Relaxed structures: ZnS0.8125Te0.1875/ZnSe on ZnSe(001)

Each layer is strained to the substrate's lattice, and an alloy is one quasirandom cell.

Bulk ZnS0.8125Te0.1875, strained in its (001) plane (ZnS0.8125Te0.1875), relaxed in r2SCAN+rVV10:
{"group": "Pmm2", "cell": {"a": 7.986, "b": 7.986, "c": 10.639}, "sites": [["S", "1a", 0, 0, 0.4373], ["S", "1a", 0, 0, 0.938], ["S", "1b", 0, 0.5, 0.4385], ["S", "1b", 0, 0.5, 0.9375], ["S", "1c", 0.5, 0, 0.4371], ["S", "4i", 0.2393, 0.2464, 0.192], ["S", "4i", 0.2403, 0.2469, 0.6828], ["Te", "1c", 0.5, 0, 0.9366], ["Te", "1d", 0.5, 0.5, 0.4374], ["Te", "1d", 0.5, 0.5, 0.9368], ["Zn", "2e", 0.2282, 0, 0.8032], ["Zn", "2e", 0.2462, 0, 0.3166], ["Zn", "2f", 0.229, 0.5, 0.3047], ["Zn", "2f", 0.2307, 0.5, 0.8007], ["Zn", "2g", 0, 0.2475, 0.0592], ["Zn", "2g", 0, 0.2485, 0.5553], ["Zn", "2h", 0.5, 0.2318, 0.5731], ["Zn", "2h", 0.5, 0.2499, 0.0881]]}

A superlattice of the two layers (20 S, 24 Se, 4 Te and 48 Zn atoms), relaxed in r2SCAN:
96
Lattice="7.9861 0 0 0 7.9861 0 0 0 32.9" pbc="T T T"
Zn 0 0.037 0.714
Zn 0 3.956 0.714
Zn 3.993 0.005 0.759
Zn 3.993 3.988 0.759
S 1.976 0.035 2.002
S 6.009 0.035 2.002
S 1.976 3.958 2.002
S 6.009 3.958 2.002
Zn 1.865 5.99 3.201
Zn 6.12 5.99 3.201
Zn 2.004 1.997 3.339
Zn 5.981 1.997 3.339
S 0 1.997 4.586
S 0 5.99 4.591
S 3.993 1.997 4.662
Te 3.993 5.99 4.659
Zn 0 0.012 5.86
Zn 0 3.981 5.86
Zn 3.993 0.143 6.097
Zn 3.993 3.85 6.097
S 1.908 0.027 7.245
S 6.077 0.027 7.245
S 1.908 3.967 7.245
S 6.077 3.967 7.245
Zn 1.819 1.997 8.537
Zn 6.167 1.997 8.537
Zn 1.84 5.99 8.503
Zn 6.146 5.99 8.503
S 0 1.997 9.977
Te 3.993 1.997 9.962
S 0 5.99 9.965
Te 3.993 5.99 9.956
Zn 0 0.019 11.265
Zn 0 3.975 11.265
Zn 3.993 3.996 11.578
Zn 3.993 7.984 11.578
S 1.904 0.024 12.685
S 6.082 0.024 12.685
S 1.904 3.97 12.685
S 6.082 3.97 12.685
Zn 1.812 5.99 13.9
Zn 6.174 5.99 13.9
Zn 1.948 1.997 14.009
Zn 6.038 1.997 14.009
S 0 1.997 15.339
S 3.993 1.997 15.256
Te 3.993 5.99 15.285
S 0 5.99 15.36
Zn 0 0.015 16.622
Zn 0 3.978 16.622
Zn 3.993 0.162 16.707
Zn 3.993 3.832 16.707
Se 1.976 0.033 18.081
Se 6.011 0.033 18.081
Se 1.976 3.96 18.081
Se 6.011 3.96 18.081
Zn 1.966 1.997 19.529
Zn 6.02 1.997 19.529
Zn 2.002 5.99 19.458
Zn 5.984 5.99 19.458
Se 3.993 1.996 20.906
Se 0 5.989 20.882
Se 3.993 5.989 20.884
Se 0 1.996 20.961
Zn 0 4.016 22.333
Zn 3.993 3.998 22.313
Zn 0 7.963 22.333
Zn 3.993 7.98 22.313
Se 2.001 3.998 23.738
Se 5.985 3.998 23.738
Se 2.001 7.98 23.738
Se 5.985 7.98 23.738
Zn 1.996 1.996 25.151
Zn 5.99 1.996 25.151
Zn 1.998 5.989 25.157
Zn 5.988 5.989 25.157
Se 0 1.996 26.569
Se 3.993 1.996 26.566
Se 0 5.989 26.569
Se 3.993 5.989 26.566
Zn 0 3.994 27.986
Zn 3.993 3.996 27.977
Zn 0 7.984 27.986
Zn 3.993 7.982 27.977
Se 2.001 3.999 29.396
Se 5.985 3.999 29.396
Se 2.001 7.979 29.396
Se 5.985 7.979 29.396
Zn 2.016 1.996 30.799
Zn 5.97 1.996 30.799
Zn 2.002 5.989 30.825
Zn 5.984 5.989 30.825
Se 0 1.996 32.174
Se 3.993 1.996 32.232
Se 0 5.989 32.239
Se 3.993 5.989 32.25
